Relaxed structures from a DFT study of Ti(N(CH3)2)2(NH3)Cl adsorbed on N/Ti-terminated TiN(100)

They can include metastable forms and reference structures, such as a clean host or a free molecule. Learned potentials proposed many of the starting structures, and made any amorphous part.

A slab (C4ClH15N51Ti49, net moment 0.5 μB), relaxed in rev-vdW-DF2 with the first 48 atoms held:
120
Lattice="10.7848 0 0 -4.148 9.9552 0 0 0 25" pbc="T T F"
N 0.01 0 6
Ti 2.084 0.415 6
N 4.158 0.83 6
Ti 6.232 1.244 6
N 8.306 1.659 6
Ti -0.405 2.074 6
N 1.669 2.489 6
Ti 3.743 2.904 6
N 5.817 3.318 6
Ti 7.891 3.733 6
N -0.82 4.148 6
Ti 1.254 4.563 6
N 3.328 4.978 6
Ti 5.402 5.392 6
N 7.476 5.807 6
Ti -1.234 6.222 6
N 0.84 6.637 6
Ti 2.914 7.052 6
N 4.988 7.466 6
Ti 7.062 7.881 6
N -1.649 8.296 6
Ti 0.425 8.711 6
N 2.499 9.126 6
Ti 4.573 9.54 6
Ti 0.01 0 8.115
N 2.084 0.415 8.115
Ti 4.158 0.83 8.115
N 6.232 1.244 8.115
Ti 8.306 1.659 8.115
N -0.405 2.074 8.115
Ti 1.669 2.489 8.115
N 3.743 2.904 8.115
Ti 5.817 3.318 8.115
N 7.891 3.733 8.115
Ti -0.82 4.148 8.115
N 1.254 4.563 8.115
Ti 3.328 4.978 8.115
N 5.402 5.392 8.115
Ti 7.476 5.807 8.115
N -1.234 6.222 8.115
Ti 0.84 6.637 8.115
N 2.914 7.052 8.115
Ti 4.988 7.466 8.115
N 7.062 7.881 8.115
Ti -1.649 8.296 8.115
N 0.425 8.711 8.115
Ti 2.499 9.126 8.115
N 4.573 9.54 8.115
N 0.01 0 10.237
Ti 2.088 0.405 10.209
N 4.159 0.831 10.24
Ti 6.236 1.23 10.218
N 8.307 1.66 10.236
Ti -0.405 2.07 10.212
N 1.669 2.493 10.238
Ti 3.74 2.938 10.227
N 5.815 3.317 10.235
Ti 7.884 3.729 10.21
N -0.815 4.148 10.236
Ti 1.28 4.595 10.241
Ti 5.366 5.392 10.217
N 7.479 5.807 10.235
Ti -1.2 6.234 10.225
N 0.842 6.637 10.249
Ti 7.063 7.885 10.213
N -1.642 8.296 10.232
Ti 0.45 8.684 10.232
Ti 4.557 9.537 10.22
N 3.328 4.983 10.256
N 4.977 7.465 10.254
N 2.5 9.117 10.264
Ti 2.888 7.035 10.381
Ti 0.014 0.014 12.226
Ti 4.147 0.837 12.219
Ti 8.318 1.665 12.227
Ti 1.662 2.474 12.221
Ti 5.835 3.307 12.216
Ti -0.831 4.127 12.221
Ti 7.485 5.797 12.213
Ti 5.057 7.491 12.244
Ti -1.671 8.309 12.221
N 5.424 5.394 12.344
N -1.274 6.213 12.343
Ti 2.502 9.192 12.343
N 2.086 0.418 12.385
N 6.232 1.263 12.36
N -0.402 2.073 12.386
N 3.753 2.88 12.369
N 7.893 3.734 12.385
N 1.238 4.527 12.372
Ti 3.357 4.937 12.388
Ti 0.78 6.633 12.379
N 7.063 7.882 12.393
N 0.407 8.732 12.351
N 4.593 9.552 12.353
N 2.912 7.05 12.484
Ti 2.614 6.858 14.485
N 0.557 6.646 14.597
N 3.514 5.013 14.651
H 0.632 4.535 14.758
H 5.655 5.09 14.817
H -1.343 7.566 14.832
H 0.059 8.698 14.806
H 2.231 3.359 14.928
H -1.006 5.24 14.896
H 4.864 6.649 14.959
Cl 2.731 9.245 14.962
C -0.282 7.713 15.14
H 3.949 3.01 15.208
C 0.066 5.385 15.153
C 4.74 5.561 15.222
C 3.162 3.779 15.335
H 0.124 5.37 16.264
H 4.757 5.482 16.327
H -0.294 7.7 16.254
H 3.021 3.929 16.429
N 2.508 6.85 16.817
H 1.704 7.443 17.044
H 2.36 5.938 17.259
H 3.321 7.285 17.262

A slab (C4ClH15N51Ti49, net moment 0.5 μB), relaxed in rev-vdW-DF2 with the first 48 atoms held:
120
Lattice="10.7848 0 0 -4.148 9.9552 0 0 0 25" pbc="T T F"
N 0.01 0 6
Ti 2.084 0.415 6
N 4.158 0.83 6
Ti 6.232 1.244 6
N 8.306 1.659 6
Ti -0.405 2.074 6
N 1.669 2.489 6
Ti 3.743 2.904 6
N 5.817 3.318 6
Ti 7.891 3.733 6
N -0.82 4.148 6
Ti 1.254 4.563 6
N 3.328 4.978 6
Ti 5.402 5.392 6
N 7.476 5.807 6
Ti -1.234 6.222 6
N 0.84 6.637 6
Ti 2.914 7.052 6
N 4.988 7.466 6
Ti 7.062 7.881 6
N -1.649 8.296 6
Ti 0.425 8.711 6
N 2.499 9.126 6
Ti 4.573 9.54 6
Ti 0.01 0 8.115
N 2.084 0.415 8.115
Ti 4.158 0.83 8.115
N 6.232 1.244 8.115
Ti 8.306 1.659 8.115
N -0.405 2.074 8.115
Ti 1.669 2.489 8.115
N 3.743 2.904 8.115
Ti 5.817 3.318 8.115
N 7.891 3.733 8.115
Ti -0.82 4.148 8.115
N 1.254 4.563 8.115
Ti 3.328 4.978 8.115
N 5.402 5.392 8.115
Ti 7.476 5.807 8.115
N -1.234 6.222 8.115
Ti 0.84 6.637 8.115
N 2.914 7.052 8.115
Ti 4.988 7.466 8.115
N 7.062 7.881 8.115
Ti -1.649 8.296 8.115
N 0.425 8.711 8.115
Ti 2.499 9.126 8.115
N 4.573 9.54 8.115
N 0.011 0.003 10.236
Ti 2.083 0.45 10.226
N 4.158 0.828 10.234
Ti 6.225 1.243 10.207
N 8.311 1.659 10.236
Ti -0.38 2.106 10.237
Ti 3.707 2.91 10.221
N 5.82 3.319 10.233
Ti 7.925 3.746 10.226
N 3.317 4.976 10.245
Ti 5.395 5.393 10.226
N 7.48 5.807 10.237
Ti -1.208 6.195 10.229
Ti 2.899 7.041 10.226
N 4.987 7.466 10.236
Ti 7.066 7.872 10.208
N -1.648 8.297 10.238
Ti 0.43 8.692 10.222
N 2.5 9.125 10.238
Ti 4.574 9.538 10.213
N 1.668 2.494 10.252
N -0.817 4.148 10.251
N 0.84 6.629 10.259
Ti 1.234 4.55 10.371
Ti 4.181 0.817 12.219
Ti 8.298 1.64 12.222
Ti 5.833 3.303 12.21
Ti 7.461 5.822 12.229
Ti 4.995 7.486 12.222
Ti -1.665 8.307 12.218
Ti 2.513 9.136 12.229
Ti 6.638 9.94 12.221
N 3.767 2.9 12.338
Ti 3.379 4.991 12.256
N -1.253 6.241 12.338
Ti 0.83 6.718 12.34
N 2.094 0.388 12.369
N 6.236 1.246 12.383
N -0.419 2.043 12.356
Ti 1.702 2.42 12.384
N 7.861 3.726 12.356
Ti -0.887 4.142 12.383
N 5.403 5.392 12.408
N 2.931 7.066 12.37
N 7.062 7.884 12.384
N 0.424 8.735 12.358
N 4.577 9.541 12.387
N 1.25 4.558 12.462
Ti 1.12 4.412 14.396
H 4.289 5.055 14.533
H 9.473 2.071 14.65
N -1.004 4.18 14.627
H 0.121 1.163 14.728
N 1.845 2.416 14.668
H 3.925 2.91 14.748
H -1.481 6.259 14.803
H 7.9 5.144 14.858
H 3.563 1.195 14.988
H 8.035 3.041 15.026
N 3.357 5.192 14.962
H 3.199 6.206 15.026
Cl 0.889 6.794 14.976
H 1.642 0.356 15.141
C 1.075 1.301 15.244
C 3.203 2.227 15.201
C 9.133 2.973 15.164
C -1.819 5.286 15.159
H 3.448 4.834 15.92
H 0.867 1.447 16.323
H 3.228 2.333 16.307
H 9.317 2.848 16.25
H -1.809 5.295 16.268

A slab (C4ClH15N51Ti49, net moment 0.4 μB), relaxed in rev-vdW-DF2 with the first 48 atoms held:
120
Lattice="10.7848 0 0 -4.148 9.9552 0 0 0 25" pbc="T T F"
N 0.01 0 6
Ti 2.084 0.415 6
N 4.158 0.83 6
Ti 6.232 1.244 6
N 8.306 1.659 6
Ti -0.405 2.074 6
N 1.669 2.489 6
Ti 3.743 2.904 6
N 5.817 3.318 6
Ti 7.891 3.733 6
N -0.82 4.148 6
Ti 1.254 4.563 6
N 3.328 4.978 6
Ti 5.402 5.392 6
N 7.476 5.807 6
Ti -1.234 6.222 6
N 0.84 6.637 6
Ti 2.914 7.052 6
N 4.988 7.466 6
Ti 7.062 7.881 6
N -1.649 8.296 6
Ti 0.425 8.711 6
N 2.499 9.126 6
Ti 4.573 9.54 6
Ti 0.01 0 8.115
N 2.084 0.415 8.115
Ti 4.158 0.83 8.115
N 6.232 1.244 8.115
Ti 8.306 1.659 8.115
N -0.405 2.074 8.115
Ti 1.669 2.489 8.115
N 3.743 2.904 8.115
Ti 5.817 3.318 8.115
N 7.891 3.733 8.115
Ti -0.82 4.148 8.115
N 1.254 4.563 8.115
Ti 3.328 4.978 8.115
N 5.402 5.392 8.115
Ti 7.476 5.807 8.115
N -1.234 6.222 8.115
Ti 0.84 6.637 8.115
N 2.914 7.052 8.115
Ti 4.988 7.466 8.115
N 7.062 7.881 8.115
Ti -1.649 8.296 8.115
N 0.425 8.711 8.115
Ti 2.499 9.126 8.115
N 4.573 9.54 8.115
N 0.007 0.001 10.249
Ti 2.052 0.403 10.224
N 4.155 0.829 10.237
Ti 6.263 1.243 10.216
Ti -0.425 2.045 10.231
N 1.666 2.488 10.234
Ti 3.75 2.903 10.209
N 5.817 3.323 10.237
Ti 7.891 3.709 10.219
N -0.82 4.145 10.238
Ti 1.253 4.565 10.211
N 3.328 4.977 10.235
Ti 5.399 5.418 10.227
N 7.475 5.809 10.238
Ti -1.241 6.229 10.21
N 0.84 6.637 10.234
Ti 2.934 7.06 10.22
Ti 7.03 7.905 10.242
N -1.657 8.295 10.234
Ti 0.425 8.71 10.213
N 8.308 1.65 10.263
N 4.986 7.471 10.257
N 2.51 9.129 10.254
Ti 4.6 9.54 10.382
Ti 4.153 0.844 12.219
Ti 1.68 2.51 12.219
Ti 5.802 3.319 12.223
Ti -0.811 4.161 12.222
Ti 3.316 4.961 12.219
Ti 7.488 5.796 12.219
Ti 0.831 6.62 12.219
Ti -1.63 8.284 12.222
Ti 2.427 9.117 12.245
N 2.123 0.426 12.343
Ti 8.282 1.717 12.344
N 2.893 7.041 12.35
Ti 0.066 0.023 12.379
N 6.21 1.244 12.351
N -0.395 2.101 12.352
N 3.74 2.904 12.383
N 7.886 3.751 12.359
N 1.252 4.564 12.389
N 5.401 5.367 12.369
N -1.236 6.219 12.384
Ti 4.975 7.414 12.386
N 7.087 7.856 12.37
N 0.423 8.708 12.391
N 4.577 9.535 12.484
Ti 4.927 9.47 14.486
N 0.266 0.126 14.595
N 4.816 7.421 14.654
H 1.65 1.719 14.834
H -0.086 2.208 14.807
H 2.826 6.631 14.83
H -3.118 8.111 14.755
H 6.653 6.408 14.907
H -1.892 9.407 14.897
Cl 8.033 1.665 14.965
H 2.927 8.376 14.97
C 0.615 1.436 15.14
H 5.217 5.407 15.199
C 3.477 7.431 15.231
C -2.934 9.116 15.152
C 5.636 6.425 15.325
H 0.631 1.428 16.254
H 3.498 7.352 16.337
H -2.983 9.076 16.263
H 5.72 6.615 16.418
N 5.022 9.497 16.817
H 9.74 0.36 17.052
H 4.106 9.651 17.247
H 5.449 8.681 17.265

A slab (C4ClH15N51Ti49, net moment 1.2 μB), relaxed in rev-vdW-DF2 with the first 48 atoms held:
120
Lattice="10.7848 0 0 -4.148 9.9552 0 0 0 25" pbc="T T F"
N 0.01 0 6
Ti 2.084 0.415 6
N 4.158 0.83 6
Ti 6.232 1.244 6
N 8.306 1.659 6
Ti -0.405 2.074 6
N 1.669 2.489 6
Ti 3.743 2.904 6
N 5.817 3.318 6
Ti 7.891 3.733 6
N -0.82 4.148 6
Ti 1.254 4.563 6
N 3.328 4.978 6
Ti 5.402 5.392 6
N 7.476 5.807 6
Ti -1.234 6.222 6
N 0.84 6.637 6
Ti 2.914 7.052 6
N 4.988 7.466 6
Ti 7.062 7.881 6
N -1.649 8.296 6
Ti 0.425 8.711 6
N 2.499 9.126 6
Ti 4.573 9.54 6
Ti 0.01 0 8.115
N 2.084 0.415 8.115
Ti 4.158 0.83 8.115
N 6.232 1.244 8.115
Ti 8.306 1.659 8.115
N -0.405 2.074 8.115
Ti 1.669 2.489 8.115
N 3.743 2.904 8.115
Ti 5.817 3.318 8.115
N 7.891 3.733 8.115
Ti -0.82 4.148 8.115
N 1.254 4.563 8.115
Ti 3.328 4.978 8.115
N 5.402 5.392 8.115
Ti 7.476 5.807 8.115
N -1.234 6.222 8.115
Ti 0.84 6.637 8.115
N 2.914 7.052 8.115
Ti 4.988 7.466 8.115
N 7.062 7.881 8.115
Ti -1.649 8.296 8.115
N 0.425 8.711 8.115
Ti 2.499 9.126 8.115
N 4.573 9.54 8.115
Ti 2.057 0.405 10.222
N 4.158 0.831 10.235
Ti 6.27 1.237 10.221
Ti -0.432 2.048 10.231
N 1.666 2.489 10.239
Ti 3.753 2.906 10.209
N 5.819 3.322 10.238
Ti 7.893 3.702 10.229
N -0.821 4.144 10.239
Ti 1.253 4.565 10.215
N 3.328 4.979 10.236
Ti 5.399 5.42 10.228
N 7.475 5.806 10.242
Ti -1.243 6.226 10.213
N 0.84 6.636 10.236
Ti 2.935 7.065 10.223
Ti 7.03 7.901 10.233
N -1.656 8.294 10.237
Ti 0.429 8.71 10.209
N 0.004 0 10.259
N 8.307 1.653 10.251
N 4.987 7.472 10.251
N 2.507 9.127 10.258
Ti 4.588 9.545 10.366
Ti 4.146 0.841 12.217
Ti 1.681 2.506 12.224
Ti 5.802 3.321 12.224
Ti -0.81 4.157 12.227
Ti 3.316 4.97 12.226
Ti 7.489 5.801 12.226
Ti 0.829 6.618 12.223
Ti -1.634 8.286 12.223
N 2.126 0.425 12.337
N 6.207 1.25 12.343
N 2.89 7.035 12.345
Ti 2.416 9.107 12.284
Ti 0.085 0.017 12.359
Ti 8.289 1.702 12.392
N -0.385 2.098 12.351
N 3.742 2.903 12.382
N 7.884 3.752 12.372
N 1.252 4.564 12.388
N 5.4 5.373 12.372
N -1.236 6.219 12.384
Ti 4.986 7.419 12.392
N 7.085 7.866 12.35
N 0.419 8.707 12.391
N 4.572 9.539 12.438
Ti 4.691 9.565 14.4
N 8.22 1.67 14.612
N 4.91 7.425 14.613
H -0.654 2.572 14.813
H 7.021 7.322 14.812
Cl 0.349 0.066 14.947
H 6.187 1.11 14.865
H 6.485 2.876 14.935
H 3.772 5.644 14.937
H 2.819 7.161 14.864
H 8.736 3.684 15.059
H 6.158 5.762 15.062
C 6.899 1.875 15.203
C 9.118 2.654 15.224
C 3.769 6.728 15.204
C 6.117 6.861 15.226
H 6.943 1.862 16.314
H 9.189 2.517 16.327
H 3.803 6.758 16.315
H 6.131 7.017 16.328
N 4.221 9.474 16.656
H 3.242 9.308 16.901
H 8.648 0.403 17.091
H 4.776 8.732 17.091
